Relaxed structures from a DFT study of interstitial Na at the antiphase boundary on (110) in GaSb (F-43m)

They can include metastable forms, forms that only their symmetry keeps from distorting, and reference structures, such as a clean host or a free molecule. Many lattices were held, and may come from another functional. Learned potentials proposed many of the starting structures, and made any amorphous part.

A periodic cell with the fault and a point defect at one site (64 Ga, 1 Na and 64 Sb atoms, charge +1), relaxed in r2SCAN:
129
Lattice="8.673 -6.1327 0 8.673 6.1327 0 0 0 34.7238" pbc="T T T"
Ga 6.5 -3.021 1.105
Ga 10.848 -3.021 1.104
Sb 4.342 -1.48 1.099
Sb 8.674 -1.496 1.122
Sb 13.006 -1.48 1.099
Ga 6.499 3.126 1.112
Ga 10.848 3.126 1.112
Sb 8.673 4.644 1.096
Ga 8.673 -6.083 3.264
Sb 6.505 -4.553 3.265
Sb 10.841 -4.552 3.264
Ga 4.339 0.054 3.268
Ga 8.673 0.053 3.281
Ga 13.007 0.054 3.269
Sb 6.505 1.583 3.265
Sb 10.841 1.584 3.265
Ga 6.503 -2.988 5.414
Ga 10.841 -2.988 5.414
Sb 4.336 -1.464 5.435
Sb 8.672 -1.465 5.443
Sb 13.008 -1.464 5.435
Ga 6.505 3.147 5.414
Ga 10.84 3.147 5.414
Sb 8.672 4.671 5.435
Sb 2.167 1.503 7.51
Sb 6.504 1.504 7.51
Sb 10.84 1.504 7.51
Sb 15.176 1.503 7.51
Ga 4.336 -0.045 7.696
Ga 8.672 -0.043 7.7
Ga 13.007 -0.045 7.696
Ga 8.672 6.088 7.696
Ga 4.335 -1.476 9.658
Ga 8.671 -1.476 9.66
Ga 13.007 -1.476 9.658
Ga 8.671 4.658 9.659
Sb 6.503 -3.024 9.84
Sb 10.839 -3.024 9.84
Sb 6.503 3.11 9.84
Sb 10.839 3.11 9.84
Sb 4.335 -0.058 11.915
Sb 8.671 -0.058 11.915
Sb 13.007 -0.059 11.915
Ga 2.166 1.464 11.939
Ga 6.502 1.465 11.938
Ga 10.839 1.465 11.938
Ga 15.175 1.464 11.939
Sb 8.671 6.074 11.916
Sb 6.502 -3.107 14.085
Sb 10.839 -3.106 14.085
Ga 4.335 -1.576 14.086
Ga 8.671 -1.578 14.082
Ga 13.007 -1.576 14.086
Sb 6.502 3.028 14.084
Sb 10.84 3.027 14.084
Ga 8.671 4.556 14.086
Sb 8.672 -0.041 16.242
Ga 2.167 1.487 16.244
Ga 6.503 1.488 16.242
Ga 10.84 1.488 16.242
Ga 15.176 1.486 16.244
Sb 8.672 6.092 16.25
Sb 4.336 -0.042 16.25
Sb 13.007 -0.042 16.25
Sb 6.504 -3.11 18.409
Sb 10.841 -3.11 18.409
Ga 4.337 -1.58 18.407
Ga 8.672 -1.582 18.393
Ga 13.008 -1.58 18.407
Sb 6.505 3.026 18.405
Sb 10.84 3.026 18.405
Ga 8.672 4.555 18.407
Sb 4.339 -0.038 20.571
Sb 8.674 -0.038 20.553
Sb 13.008 -0.038 20.571
Ga 2.168 1.489 20.568
Ga 6.504 1.492 20.561
Ga 10.843 1.492 20.561
Ga 15.179 1.489 20.568
Sb 8.673 6.091 20.576
Ga 4.346 -1.594 22.713
Ga 8.674 -1.621 22.674
Ga 13.002 -1.594 22.713
Sb 6.495 3.016 22.735
Sb 10.853 3.016 22.735
Ga 8.674 4.525 22.714
Sb 6.504 -3.134 22.751
Sb 10.845 -3.134 22.752
Sb 8.674 0.12 24.703
Sb 8.674 -6.115 24.829
Sb 4.338 0.031 24.832
Sb 13.012 0.032 24.832
Ga 6.516 -4.56 25.004
Ga 10.834 -4.561 25.004
Ga 6.479 1.616 24.995
Ga 10.87 1.615 24.994
Ga 6.505 -3.141 26.972
Ga 10.846 -3.141 26.972
Sb 8.676 -1.452 27.018
Ga 6.513 2.998 26.991
Ga 10.838 2.998 26.991
Sb 4.342 -1.591 27.159
Sb 13.008 -1.591 27.158
Sb 8.675 4.553 27.171
Ga 8.675 -6.122 29.301
Na 8.672 -3.029 29.307
Ga 4.454 -0.03 29.301
Ga 12.894 -0.031 29.3
Ga 8.676 0.089 29.296
Sb 2.289 1.497 29.28
Sb 15.06 1.495 29.279
Sb 6.518 1.611 29.276
Sb 10.832 1.612 29.276
Ga 6.49 -3.051 31.504
Ga 10.861 -3.051 31.504
Sb 4.34 -1.506 31.49
Sb 13.01 -1.506 31.491
Ga 6.511 3.099 31.474
Ga 10.839 3.099 31.475
Sb 8.675 4.633 31.476
Sb 8.676 -1.407 31.59
Ga 8.674 -6.103 33.654
Sb 6.51 -4.568 33.665
Sb 10.838 -4.569 33.665
Ga 4.339 0.04 33.658
Ga 13.01 0.04 33.658
Sb 6.485 1.601 33.659
Sb 10.863 1.6 33.66
Ga 8.674 0.125 33.766

A periodic cell with the fault and a point defect at one site (64 Ga, 1 Na and 64 Sb atoms, charge +1), relaxed in r2SCAN:
129
Lattice="8.673 -6.1327 0 8.673 6.1327 0 0 0 34.7238" pbc="T T T"
Ga 6.502 -3.016 1.091
Ga 10.842 -3.018 1.088
Sb 4.337 -1.486 1.083
Sb 8.673 -1.49 1.081
Sb 13.01 -1.489 1.081
Ga 6.507 3.116 1.091
Ga 10.842 3.117 1.104
Sb 8.673 4.646 1.083
Ga 8.674 -6.085 3.25
Sb 6.505 -4.556 3.247
Sb 10.842 -4.555 3.247
Ga 8.673 0.046 3.248
Ga 13.011 0.047 3.249
Sb 6.506 1.577 3.247
Ga 4.336 0.049 3.25
Sb 10.841 1.575 3.256
Ga 6.505 -2.994 5.396
Ga 10.841 -2.993 5.396
Sb 4.337 -1.47 5.419
Sb 8.673 -1.471 5.417
Sb 13.01 -1.471 5.418
Ga 6.506 3.139 5.396
Ga 10.841 3.14 5.401
Sb 8.673 4.663 5.418
Sb 2.168 1.495 7.493
Sb 6.505 1.495 7.493
Sb 10.841 1.494 7.495
Sb 15.178 1.495 7.493
Ga 4.337 -0.053 7.679
Ga 8.673 -0.054 7.678
Ga 13.01 -0.053 7.678
Ga 8.673 6.079 7.678
Ga 4.337 -1.486 9.641
Ga 8.673 -1.486 9.64
Ga 13.01 -1.487 9.64
Ga 8.673 4.647 9.641
Sb 6.505 -3.035 9.824
Sb 10.841 -3.035 9.824
Sb 6.505 3.098 9.824
Sb 10.841 3.098 9.825
Sb 4.337 -0.07 11.9
Sb 8.673 -0.071 11.9
Sb 13.01 -0.071 11.899
Ga 2.169 1.453 11.922
Ga 6.506 1.453 11.922
Ga 10.842 1.452 11.921
Ga 15.178 1.453 11.922
Sb 8.673 6.062 11.9
Sb 6.505 -3.119 14.07
Sb 10.842 -3.119 14.07
Ga 4.337 -1.588 14.071
Ga 8.674 -1.59 14.069
Ga 13.01 -1.589 14.069
Sb 6.505 3.014 14.07
Sb 10.842 3.015 14.067
Ga 8.674 4.543 14.07
Sb 4.336 -0.054 16.237
Sb 8.674 -0.055 16.235
Sb 13.01 -0.055 16.235
Ga 2.169 1.476 16.229
Ga 6.505 1.474 16.228
Ga 10.842 1.474 16.223
Ga 15.178 1.474 16.227
Sb 8.674 6.079 16.235
Sb 6.504 -3.121 18.393
Sb 10.841 -3.122 18.397
Ga 4.338 -1.591 18.394
Ga 8.673 -1.593 18.391
Ga 13.009 -1.593 18.392
Sb 6.506 3.012 18.393
Sb 10.841 3.014 18.387
Ga 8.671 4.542 18.392
Ga 10.841 1.46 20.529
Sb 8.669 -0.058 20.561
Sb 13.013 -0.058 20.562
Sb 4.342 -0.047 20.559
Ga 2.168 1.475 20.555
Ga 6.509 1.484 20.553
Ga 15.174 1.483 20.553
Sb 8.667 6.085 20.558
Sb 10.841 -3.155 22.74
Sb 6.505 -3.142 22.739
Ga 4.36 -1.59 22.71
Ga 8.68 -1.629 22.696
Ga 13.003 -1.629 22.697
Sb 6.505 2.99 22.739
Sb 10.842 3.044 22.666
Ga 8.65 4.543 22.71
Sb 8.679 -6.108 24.834
Sb 4.331 0.024 24.834
Sb 8.656 0.002 24.808
Sb 13.029 0.002 24.808
Ga 10.843 1.692 24.905
Ga 6.507 -4.569 24.985
Ga 10.841 -4.549 25.011
Ga 6.503 1.563 24.985
Ga 6.395 -3.223 26.999
Ga 10.842 -3.164 27.008
Ga 6.615 2.909 26.999
Ga 10.842 3.046 27.009
Na 10.84 0.032 27.071
Sb 8.553 -1.661 27.19
Sb 13.131 -1.66 27.191
Sb 4.33 -1.553 27.19
Sb 8.68 4.579 27.19
Ga 8.678 -6.069 29.315
Sb 6.503 -4.549 29.302
Sb 10.841 -4.539 29.289
Ga 8.657 0.045 29.339
Ga 13.026 0.045 29.339
Ga 4.332 0.065 29.315
Sb 6.507 1.583 29.302
Sb 10.842 1.671 29.39
Ga 6.503 -3.028 31.481
Ga 10.841 -3.04 31.48
Sb 4.353 -1.472 31.476
Sb 8.677 -1.505 31.48
Sb 13.005 -1.505 31.48
Ga 6.505 3.104 31.481
Sb 8.655 4.66 31.477
Ga 10.84 3.176 31.581
Sb 6.501 -4.551 33.646
Sb 10.841 -4.558 33.646
Ga 8.668 0.042 33.646
Ga 13.015 0.043 33.646
Sb 6.508 1.581 33.646
Ga 8.668 -6.079 33.654
Ga 4.341 0.054 33.653
Sb 10.841 1.567 33.67

A periodic cell with the fault and a point defect at one site (64 Ga, 1 Na and 64 Sb atoms, charge +1), relaxed in r2SCAN:
129
Lattice="8.673 -6.1327 0 8.673 6.1327 0 0 0 34.7238" pbc="T T T"
Ga 6.51 -2.998 1.016
Ga 10.833 -2.998 1.016
Sb 4.335 -1.478 1.029
Sb 8.672 -1.467 1.03
Sb 13.009 -1.479 1.028
Ga 6.485 3.101 1.028
Ga 10.859 3.101 1.028
Sb 8.672 4.608 0.959
Ga 8.67 6.099 3.101
Sb 6.485 -4.534 3.19
Sb 10.856 -4.534 3.19
Ga 4.342 0.056 3.186
Ga 8.671 0.05 3.2
Ga 13 0.054 3.185
Sb 6.506 1.587 3.212
Sb 10.837 1.587 3.212
Na 8.671 -4.557 5.416
Ga 6.387 -2.917 5.388
Ga 10.952 -2.917 5.385
Sb 4.267 -1.398 5.405
Sb 8.67 -1.428 5.408
Sb 13.075 -1.399 5.404
Ga 6.498 3.114 5.38
Ga 10.845 3.114 5.379
Sb 8.671 4.629 5.395
Sb 2.211 1.526 7.545
Sb 6.51 1.511 7.504
Sb 10.835 1.51 7.504
Sb 15.133 1.525 7.546
Ga 4.359 -0.054 7.714
Ga 12.985 -0.055 7.713
Ga 8.672 -0.046 7.698
Ga 8.672 6.03 7.758
Ga 4.337 -1.472 9.685
Ga 8.672 -1.456 9.675
Ga 13.008 -1.472 9.685
Ga 8.673 4.621 9.728
Sb 6.51 -3.009 9.877
Sb 10.834 -3.009 9.877
Sb 6.493 3.097 9.852
Sb 10.852 3.097 9.851
Sb 4.335 -0.058 11.938
Sb 8.673 -0.056 11.937
Sb 13.011 -0.058 11.938
Sb 8.673 6.078 11.947
Ga 2.17 1.467 11.972
Ga 6.504 1.465 11.967
Ga 10.843 1.465 11.967
Ga 15.177 1.467 11.972
Sb 6.506 -3.105 14.112
Sb 10.842 -3.105 14.112
Ga 4.336 -1.576 14.115
Ga 8.674 -1.575 14.115
Ga 13.011 -1.576 14.115
Sb 6.504 3.026 14.107
Sb 10.843 3.026 14.107
Ga 8.674 4.553 14.12
Sb 4.338 -0.043 16.275
Sb 8.674 -0.043 16.274
Sb 13.011 -0.043 16.275
Ga 2.169 1.486 16.276
Ga 6.506 1.485 16.274
Ga 10.843 1.485 16.274
Ga 15.179 1.486 16.276
Sb 8.674 6.089 16.276
Sb 6.506 -3.11 18.434
Sb 10.843 -3.11 18.434
Ga 4.338 -1.581 18.439
Ga 8.675 -1.581 18.438
Ga 13.011 -1.581 18.439
Sb 6.506 3.022 18.432
Sb 10.843 3.022 18.432
Ga 8.675 4.55 18.439
Sb 4.338 -0.041 20.598
Sb 8.674 -0.041 20.597
Sb 13.011 -0.041 20.598
Ga 2.169 1.488 20.598
Ga 6.506 1.488 20.597
Ga 10.843 1.488 20.597
Ga 15.179 1.488 20.598
Sb 8.675 6.091 20.597
Ga 4.337 -1.602 22.745
Ga 8.674 -1.602 22.744
Ga 13.01 -1.602 22.745
Ga 8.674 4.53 22.743
Sb 6.505 -3.125 22.768
Sb 10.842 -3.125 22.768
Sb 6.505 3.007 22.767
Sb 10.842 3.007 22.768
Sb 8.673 -6.09 24.84
Sb 4.336 0.043 24.843
Sb 8.673 0.043 24.843
Sb 13.01 0.043 24.843
Ga 6.505 -4.542 25.026
Ga 10.841 -4.542 25.026
Ga 6.504 1.591 25.025
Ga 10.841 1.59 25.026
Ga 6.503 -3.11 26.988
Ga 10.841 -3.11 26.989
Ga 6.503 3.022 26.988
Ga 10.841 3.022 26.988
Sb 4.336 -1.561 27.175
Sb 8.672 -1.562 27.174
Sb 13.009 -1.561 27.175
Sb 8.672 4.57 27.17
Sb 6.504 1.605 29.25
Sb 10.839 1.605 29.25
Ga 8.672 -6.051 29.263
Sb 6.504 -4.527 29.25
Sb 10.84 -4.527 29.25
Ga 4.335 0.083 29.27
Ga 8.672 0.081 29.27
Ga 13.009 0.083 29.27
Ga 6.504 -3.009 31.418
Ga 10.84 -3.009 31.418
Sb 4.334 -1.481 31.42
Sb 8.672 -1.479 31.423
Sb 13.009 -1.481 31.42
Ga 6.502 3.121 31.418
Ga 10.841 3.121 31.418
Sb 8.672 4.65 31.41
Ga 8.672 -6.062 33.553
Sb 6.501 -4.542 33.589
Sb 10.843 -4.542 33.589
Ga 4.333 0.053 33.578
Ga 8.672 0.06 33.58
Ga 13.011 0.053 33.578
Sb 6.499 1.582 33.586
Sb 10.845 1.583 33.586

A periodic cell with the fault and a point defect at one site (64 Ga, 1 Na and 64 Sb atoms, charge +1), relaxed in r2SCAN:
129
Lattice="8.673 -6.1327 0 8.673 6.1327 0 0 0 34.7238" pbc="T T T"
Ga 10.847 -3.107 0.948
Ga 6.502 -3.023 1.031
Sb 4.341 -1.488 1.049
Sb 8.66 -1.477 1.027
Sb 13.035 -1.478 1.027
Ga 6.521 3.11 1.031
Ga 10.848 3.112 1.038
Sb 8.682 4.644 1.05
Ga 8.682 -6.124 3.236
Sb 10.848 -4.592 3.244
Sb 6.582 -4.502 3.239
Na 10.846 -1.492 3.249
Ga 4.341 0.01 3.235
Ga 8.568 0.12 3.238
Ga 13.128 0.118 3.237
Sb 6.442 1.632 3.239
Sb 10.849 1.619 3.239
Ga 6.504 -2.996 5.428
Sb 4.343 -1.467 5.431
Ga 6.522 3.137 5.428
Ga 10.849 3.138 5.423
Sb 8.683 4.665 5.432
Ga 10.849 -3.09 5.534
Sb 8.663 -1.459 5.458
Sb 13.035 -1.46 5.458
Sb 6.518 1.498 7.525
Sb 10.851 1.504 7.523
Sb 15.185 1.499 7.525
Sb 2.178 1.436 7.599
Ga 4.377 -0.083 7.715
Ga 8.688 -0.045 7.729
Ga 13.014 -0.045 7.729
Ga 8.652 6.05 7.716
Ga 4.354 -1.494 9.69
Ga 8.68 -1.484 9.687
Ga 13.023 -1.485 9.687
Ga 8.676 4.638 9.691
Sb 6.519 -3.041 9.866
Sb 10.851 -3.027 9.883
Sb 6.51 3.091 9.866
Sb 10.851 3.099 9.861
Sb 4.346 -0.073 11.94
Sb 8.684 -0.07 11.942
Sb 13.019 -0.07 11.941
Sb 8.684 6.06 11.941
Ga 6.513 1.449 11.972
Ga 15.19 1.449 11.971
Ga 2.178 1.452 11.979
Ga 10.851 1.454 11.966
Sb 6.515 -3.118 14.11
Sb 10.851 -3.118 14.116
Ga 4.345 -1.591 14.116
Ga 8.683 -1.589 14.118
Ga 13.019 -1.589 14.116
Sb 6.514 3.014 14.11
Sb 10.851 3.013 14.11
Ga 8.683 4.542 14.117
Sb 4.347 -0.056 16.275
Sb 8.683 -0.054 16.276
Sb 13.02 -0.055 16.276
Ga 2.179 1.473 16.278
Ga 6.514 1.474 16.274
Ga 10.851 1.474 16.275
Ga 15.188 1.474 16.274
Sb 8.683 6.078 16.275
Sb 6.514 -3.121 18.433
Sb 10.851 -3.121 18.435
Ga 4.346 -1.592 18.439
Ga 8.682 -1.592 18.438
Ga 13.019 -1.592 18.439
Sb 6.514 3.012 18.433
Sb 10.851 3.012 18.433
Ga 8.682 4.54 18.438
Sb 4.346 -0.052 20.599
Sb 8.683 -0.052 20.598
Sb 13.02 -0.052 20.599
Ga 2.178 1.477 20.596
Ga 6.515 1.477 20.597
Ga 10.851 1.477 20.597
Ga 15.188 1.477 20.597
Sb 8.683 6.08 20.598
Ga 4.346 -1.614 22.744
Ga 8.683 -1.613 22.743
Ga 13.02 -1.614 22.744
Ga 8.683 4.519 22.743
Sb 6.515 -3.137 22.768
Sb 10.851 -3.137 22.767
Sb 6.515 2.996 22.768
Sb 10.851 2.996 22.769
Sb 8.683 -6.102 24.844
Sb 4.347 0.031 24.844
Sb 8.683 0.031 24.844
Sb 13.02 0.032 24.844
Ga 6.515 -4.553 25.025
Ga 10.851 -4.554 25.022
Ga 6.515 1.58 25.025
Ga 10.851 1.579 25.025
Ga 6.513 -3.122 26.988
Ga 10.85 -3.121 26.983
Ga 6.512 3.011 26.988
Ga 10.85 3.01 26.989
Sb 4.345 -1.574 27.176
Sb 8.682 -1.573 27.175
Sb 13.018 -1.572 27.176
Sb 8.682 4.559 27.176
Sb 10.848 -4.542 29.243
Ga 8.68 -6.066 29.272
Sb 6.514 -4.541 29.251
Ga 4.345 0.068 29.272
Ga 8.68 0.069 29.27
Ga 13.016 0.071 29.271
Sb 6.511 1.592 29.251
Sb 10.848 1.594 29.254
Ga 6.514 -3.029 31.42
Ga 10.848 -3.012 31.399
Sb 4.348 -1.499 31.422
Sb 8.677 -1.491 31.425
Sb 13.018 -1.49 31.424
Ga 6.508 3.104 31.42
Ga 10.848 3.11 31.423
Sb 8.675 4.634 31.423
Sb 2.174 1.529 33.533
Ga 8.66 -6.11 33.589
Sb 6.512 -4.556 33.597
Ga 4.363 0.023 33.588
Ga 8.684 0.056 33.576
Ga 13.011 0.055 33.577
Sb 6.511 1.577 33.596
Sb 10.848 1.585 33.599

A periodic cell with the fault and a point defect at one site (64 Ga, 1 Na and 64 Sb atoms, charge +1), relaxed in r2SCAN:
129
Lattice="8.673 -6.1327 0 8.673 6.1327 0 0 0 34.7238" pbc="T T T"
Ga 6.51 -2.998 1.108
Ga 10.837 -2.998 1.108
Sb 4.337 -1.476 1.086
Sb 8.674 -1.469 1.084
Sb 13.01 -1.476 1.086
Ga 6.484 3.101 1.094
Ga 10.863 3.1 1.094
Sb 8.674 4.604 1.154
Ga 8.674 -6.066 3.285
Sb 6.503 -4.544 3.259
Sb 10.844 -4.544 3.259
Ga 4.334 0.051 3.263
Ga 8.674 0.056 3.26
Ga 13.013 0.051 3.263
Sb 6.501 1.58 3.26
Sb 10.847 1.58 3.26
Ga 6.506 -2.983 5.412
Ga 10.841 -2.983 5.412
Sb 4.336 -1.461 5.431
Sb 8.674 -1.459 5.428
Sb 13.011 -1.462 5.431
Ga 6.504 3.147 5.411
Ga 10.843 3.147 5.411
Sb 8.674 4.67 5.44
Sb 2.168 1.507 7.506
Sb 6.505 1.505 7.506
Sb 10.841 1.505 7.506
Sb 15.178 1.507 7.506
Ga 4.336 -0.042 7.694
Ga 8.673 -0.044 7.693
Ga 13.01 -0.042 7.694
Ga 8.673 6.091 7.7
Ga 4.336 -1.474 9.657
Ga 8.673 -1.474 9.657
Ga 13.01 -1.474 9.657
Ga 8.673 4.658 9.66
Sb 6.505 -3.022 9.838
Sb 10.842 -3.022 9.838
Sb 6.505 3.11 9.837
Sb 10.841 3.11 9.837
Sb 4.336 -0.058 11.913
Sb 8.673 -0.058 11.913
Sb 13.01 -0.058 11.913
Ga 2.168 1.465 11.938
Ga 6.505 1.465 11.937
Ga 10.841 1.465 11.937
Ga 15.178 1.465 11.938
Sb 8.673 6.075 11.915
Sb 6.504 -3.105 14.082
Sb 10.841 -3.106 14.082
Ga 4.336 -1.577 14.085
Ga 8.673 -1.577 14.085
Ga 13.01 -1.577 14.085
Sb 6.504 3.027 14.082
Sb 10.841 3.027 14.082
Ga 8.673 4.555 14.085
Sb 4.336 -0.041 16.248
Sb 8.673 -0.041 16.247
Sb 13.009 -0.041 16.248
Ga 2.168 1.488 16.242
Ga 6.504 1.487 16.243
Ga 10.841 1.487 16.243
Ga 15.177 1.488 16.243
Sb 8.673 6.092 16.246
Sb 6.504 -3.107 18.405
Sb 10.842 -3.107 18.405
Ga 4.336 -1.578 18.407
Ga 8.673 -1.579 18.406
Ga 13.01 -1.578 18.407
Sb 6.504 3.025 18.405
Sb 10.841 3.025 18.405
Ga 8.673 4.553 18.403
Sb 4.336 -0.037 20.571
Sb 8.673 -0.039 20.57
Sb 13.01 -0.037 20.571
Ga 2.168 1.492 20.564
Ga 6.506 1.491 20.564
Ga 10.84 1.491 20.565
Ga 15.178 1.492 20.565
Sb 8.673 6.095 20.565
Sb 6.505 -3.122 22.74
Sb 10.841 -3.122 22.74
Ga 4.335 -1.601 22.71
Ga 8.673 -1.597 22.714
Ga 13.011 -1.602 22.71
Sb 6.505 3.008 22.741
Sb 10.841 3.008 22.741
Ga 8.673 4.532 22.704
Sb 8.673 -6.08 24.801
Sb 4.332 0.039 24.816
Sb 8.673 0.047 24.82
Sb 13.014 0.039 24.816
Ga 6.501 -4.537 24.995
Ga 10.845 -4.537 24.995
Ga 6.498 1.586 24.991
Ga 10.848 1.586 24.991
Ga 6.509 -3.099 26.955
Ga 10.836 -3.099 26.954
Ga 6.475 2.998 26.967
Ga 10.871 2.997 26.967
Sb 8.673 4.518 27.086
Sb 4.339 -1.554 27.158
Sb 13.006 -1.554 27.158
Sb 8.672 -1.55 27.157
Sb 6.488 -4.513 29.227
Sb 10.856 -4.513 29.227
Ga 8.672 6.123 29.154
Ga 4.344 0.083 29.254
Ga 8.673 0.083 29.258
Ga 13.001 0.083 29.254
Sb 6.506 1.611 29.25
Sb 10.839 1.611 29.25
Ga 6.395 -2.936 31.447
Ga 10.951 -2.935 31.446
Sb 4.267 -1.423 31.444
Sb 8.672 -1.436 31.443
Sb 13.078 -1.423 31.444
Ga 6.506 3.088 31.447
Ga 10.84 3.088 31.447
Sb 8.673 4.619 31.442
Na 8.674 -4.555 31.455
Ga 8.674 0.057 33.644
Sb 6.508 1.59 33.633
Sb 10.839 1.59 33.633
Sb 6.485 -4.532 33.66
Sb 10.862 -4.532 33.66
Ga 4.347 0.055 33.651
Ga 13 0.055 33.651
Ga 8.674 6.102 33.743

A periodic cell with the fault and a point defect at one site (64 Ga, 1 Na and 64 Sb atoms, charge +1), relaxed in r2SCAN:
129
Lattice="8.673 -6.1327 0 8.673 6.1327 0 0 0 34.7238" pbc="T T T"
Ga 6.518 -3.043 1.037
Ga 10.841 -3.009 1.025
Sb 4.331 -1.536 0.968
Sb 8.667 -1.489 1.037
Sb 13.004 -1.479 1.039
Ga 6.494 3.123 1.025
Ga 10.818 3.09 1.037
Sb 8.668 4.643 1.037
Ga 4.329 -0.043 3.108
Ga 8.657 -6.09 3.195
Sb 6.495 -4.557 3.221
Sb 10.815 -4.545 3.197
Ga 8.676 0.043 3.195
Ga 13.003 0.038 3.209
Sb 6.518 1.587 3.198
Sb 10.838 1.575 3.221
Ga 6.502 -3.031 5.388
Ga 10.72 -2.93 5.395
Sb 4.329 -1.516 5.401
Sb 8.598 -1.412 5.413
Sb 13.003 -1.44 5.417
Na 4.333 1.568 5.42
Ga 10.829 3.102 5.388
Ga 6.615 3.205 5.396
Sb 8.735 4.723 5.413
Sb 10.838 1.497 7.512
Sb 15.164 1.497 7.512
Sb 10.789 -4.619 7.554
Sb 6.54 1.513 7.553
Ga 8.688 -0.068 7.723
Ga 13.001 -0.058 7.707
Ga 8.642 6.065 7.723
Ga 4.328 -0.115 7.764
Ga 4.329 -1.524 9.734
Ga 8.665 -1.486 9.694
Ga 13.002 -1.47 9.683
Ga 8.665 4.647 9.693
Sb 6.508 -3.05 9.861
Sb 10.839 -3.023 9.886
Sb 6.491 3.109 9.886
Sb 10.823 3.083 9.86
Sb 8.664 -0.072 11.947
Sb 13.002 -0.069 11.945
Sb 8.667 6.061 11.946
Sb 4.329 -0.069 11.954
Ga 2.159 1.453 11.981
Ga 6.498 1.453 11.982
Ga 10.832 1.451 11.976
Ga 15.172 1.451 11.976
Sb 6.498 -3.119 14.116
Sb 10.835 -3.118 14.12
Ga 4.33 -1.591 14.128
Ga 8.665 -1.589 14.125
Ga 13.002 -1.587 14.123
Sb 6.497 3.016 14.12
Sb 10.834 3.013 14.115
Ga 8.667 4.544 14.125
Sb 4.329 -0.054 16.284
Sb 8.666 -0.054 16.283
Sb 13.002 -0.054 16.282
Ga 2.161 1.475 16.286
Ga 6.498 1.474 16.286
Ga 10.834 1.475 16.283
Ga 15.17 1.474 16.283
Sb 8.666 6.078 16.283
Sb 6.497 -3.12 18.441
Sb 10.834 -3.119 18.442
Ga 4.329 -1.591 18.448
Ga 8.665 -1.591 18.448
Ga 13.002 -1.591 18.448
Sb 6.497 3.013 18.442
Sb 10.833 3.013 18.44
Ga 8.665 4.542 18.448
Sb 4.329 -0.05 20.606
Sb 8.665 -0.05 20.606
Sb 13.002 -0.05 20.607
Ga 2.16 1.479 20.607
Ga 6.497 1.479 20.607
Ga 10.833 1.479 20.606
Ga 15.17 1.479 20.606
Sb 8.665 6.082 20.606
Sb 6.498 -3.135 22.777
Sb 10.834 -3.134 22.777
Ga 4.329 -1.612 22.753
Ga 8.666 -1.611 22.753
Ga 13.002 -1.611 22.754
Sb 6.498 2.998 22.777
Sb 10.834 2.998 22.776
Ga 8.666 4.521 22.753
Sb 4.33 0.034 24.85
Sb 8.667 -6.1 24.852
Sb 8.666 0.033 24.852
Sb 13.003 0.034 24.852
Ga 6.499 -4.551 25.035
Ga 10.835 -4.551 25.035
Ga 6.499 1.582 25.035
Ga 10.835 1.581 25.034
Ga 6.499 -3.12 26.998
Ga 10.836 -3.119 26.998
Ga 6.499 3.014 26.998
Ga 10.836 3.013 26.997
Sb 4.331 -1.571 27.18
Sb 8.667 -1.571 27.183
Sb 13.004 -1.571 27.184
Sb 8.668 4.562 27.183
Ga 8.668 -6.061 29.279
Sb 6.5 -4.538 29.259
Sb 10.836 -4.536 29.259
Ga 4.332 0.074 29.272
Ga 8.668 0.072 29.279
Ga 13.005 0.072 29.28
Sb 6.5 1.596 29.259
Sb 10.836 1.595 29.259
Ga 6.501 -3.022 31.427
Ga 10.837 -3.019 31.427
Sb 4.332 -1.493 31.419
Sb 8.667 -1.491 31.429
Sb 13.005 -1.49 31.431
Ga 6.5 3.113 31.427
Ga 10.835 3.111 31.428
Sb 8.67 4.642 31.429
Ga 8.671 -6.091 33.588
Sb 6.505 -4.561 33.594
Sb 10.834 -4.553 33.597
Ga 8.666 0.042 33.587
Ga 13.005 0.048 33.588
Ga 4.331 0.059 33.562
Sb 6.502 1.579 33.597
Sb 10.832 1.571 33.594
